Relaxed crystal structures

ScHfCo6B4 (Pmmm), relaxed in r2SCAN:
{"group": "Pmmm", "cell": {"a": 4.834, "b": 8.375, "c": 2.974}, "sites": [["Sc", "1a", 0, 0, 0], ["Hf", "1f", 0.5, 0.5, 0], ["Co", "1d", 0.5, 0, 0.5], ["Co", "1g", 0, 0.5, 0.5], ["Co", "4z", 0.2519, 0.253, 0.5], ["B", "2m", 0, 0.3328, 0], ["B", "2o", 0.5, 0.1674, 0]]}

ScCo2RuB2 (Cmmm), relaxed in r2SCAN:
{"group": "Cmmm", "cell": {"a": 4.924, "b": 9.106, "c": 2.932}, "sites": [["Sc", "2a", 0, 0, 0], ["Ru", "2c", 0.5, 0, 0.5], ["Co", "4f", 0.25, 0.25, 0.5], ["B", "4i", 0, 0.3269, 0]]}

SmCo2RuB2 (Cmmm), relaxed in r2SCAN:
{"group": "Cmmm", "cell": {"a": 5.105, "b": 9.271, "c": 2.99}, "sites": [["Sm", "2a", 0, 0, 0], ["Ru", "2c", 0.5, 0, 0.5], ["Co", "4f", 0.25, 0.25, 0.5], ["B", "4i", 0, 0.3259, 0]]}

SmCo2B2 (I4/mmm), relaxed in r2SCAN:
{"group": "I4/mmm", "cell": {"a": 3.552, "c": 9.714}, "sites": [["Sm", "2a", 0, 0, 0], ["Co", "4d", 0, 0.5, 0.25], ["B", "4e", 0, 0, 0.3392]]}
